Relaxed crystal structures

Li3MgCd2As3 (I-4m2), relaxed in r2SCAN+rVV10:
{"group": "I-4m2", "cell": {"a": 4.396, "c": 18.634}, "sites": [["Mg", "2a", 0, 0, 0], ["Cd", "4e", 0, 0, 0.3345], ["Li", "2b", 0, 0, 0.5], ["Li", "4e", 0, 0, 0.1666], ["As", "4f", 0, 0.5, 0.0802], ["As", "2d", 0, 0.5, 0.75]]}
